Relaxed structures from a DFT study of one HF molecule in amorphous SiOCN with 11% H (modelled as Si40O40N18C10H14)

They can include metastable forms, forms that only their symmetry keeps from distorting, and reference structures, such as a clean host or a free molecule. Many lattices were held, and may come from another functional. Learned potentials proposed many of the starting structures, and made any amorphous part.

A cell of the film (10 C, 14 H, 18 N, 40 O and 40 Si atoms), relaxed in r2SCAN+rVV10:
122
Lattice="11.5815 -0.0167 -0.0418 -0.0167 11.3919 0.1708 -0.0417 0.1703 11.4235" pbc="T T T"
Si 0.804 3.094 0.305
Si 3.907 7.576 0.28
Si 6.078 5.607 0.438
O 5.462 7.095 0.457
N 6.763 2.419 0.744
Si 4.004 10.446 0.661
O 5.378 11.361 0.764
Si 5.273 1.573 0.96
Si 11.049 5.584 1.013
O 0.927 6.275 1.026
N 1.985 2.104 1.059
N 11.373 3.896 1.357
N 2.996 4.661 1.712
N 3.085 7.474 1.787
Si 7.234 3.532 2.036
O 8.838 3.625 1.958
N 6.427 5.07 2.014
Si 2.093 6.1 2.188
Si 2.863 2.972 2.31
N 10.299 6.408 2.305
H 9.279 6.452 2.317
N 3.693 10.137 2.31
H 6.186 8.21 2.419
H 11.183 1.119 2.596
Si 10.302 3.27 2.574
C 4.404 1.791 2.736
Si 3.801 8.497 2.923
N 10.545 1.678 3.169
C 5.519 7.838 3.211
Si 3.645 0.086 3.259
Si 5.999 6.003 3.424
O 6.922 2.968 3.511
O 1.95 3.171 3.648
O 10.457 4.27 3.838
Si 10.945 5.832 3.796
O 2.156 0.382 3.906
C 1.296 5.962 3.924
O 4.892 5.005 4.143
H 5.925 8.296 4.123
Si 5.731 2.173 4.263
N 2.852 8.468 4.315
H 7.907 7.179 4.355
O 6.426 0.741 4.595
H 8.108 5.433 4.599
C 7.385 6.253 4.609
Si 10.24 0.92 4.689
Si 1.717 4.31 4.806
O 4.321 10.745 4.754
O 8.939 11.317 4.882
O 10.206 6.471 5.077
Si 1.788 7.38 5.065
O -0.009 0.162 5.265
Si 1.591 0.131 5.422
Si 3.492 9.547 5.463
H 11.051 3.599 5.59
O 0.456 8.149 5.605
O 3.053 4.298 5.733
Si 4.632 4.543 5.695
Si 7.498 11.359 5.683
O 9.815 1.947 5.868
N 5.46 2.966 5.855
N 7.185 9.707 5.917
C 0.443 3.846 6.032
H 6.197 9.458 6.011
O 2.169 10.122 6.184
Si 10.735 7.461 6.261
O 4.567 8.728 6.345
H 0.861 2.906 6.429
Si 6.796 6.243 6.364
O 2.591 6.985 6.45
O 2.206 1.11 6.579
N 5.09 5.983 6.618
O 9.618 8.584 6.579
O 7.386 4.815 6.832
Si 4.071 7.311 7.072
Si 8.104 8.859 7.083
C 7.487 0.852 7.213
O 7.303 7.46 7.312
Si 9.22 1.706 7.363
Si 5.953 2.086 7.391
Si 0.3 4.79 7.593
C 11.086 6.428 7.732
O 4.568 1.323 7.813
O 8.974 3.179 7.893
Si 3.005 0.851 8.011
O 1.843 4.93 8.094
Si 7.786 4.183 8.237
H 10.111 6.276 8.209
O 10.492 1.188 8.348
H 0.128 6.989 8.496
O 8.21 9.73 8.466
N 4.083 7.967 8.649
O 11.363 3.659 8.666
O 3.2 10.688 8.693
O 3.904 3.85 8.814
Si 7.233 11.006 8.852
C 6.515 3.096 9.047
O 8.528 5.394 9.018
Si 2.306 3.752 9.087
O 5.746 10.313 9.056
C 1.947 1.886 9.193
Si 0.032 2.127 9.187
H 3.681 7.327 9.337
Si 4.284 9.58 9.28
Si 4.992 3.512 9.968
H 8.983 0.423 10.161
C 7.888 0.524 10.232
Si 7.518 2.353 10.559
Si 8.794 5.079 10.572
O 8.758 3.443 10.706
N 1.886 4.215 10.7
O 11.401 2.244 10.769
O 3.045 6.622 10.863
Si 2.692 1.652 10.978
N 4.305 2.259 10.987
N 4.888 4.832 11.031
N 4.031 9.292 11.007
O 10.152 5.793 11.06
O 7.515 5.777 11.234
H 7.579 11.359 11.302
Si 3.188 5.075 11.428
O 2.746 11.466 11.448
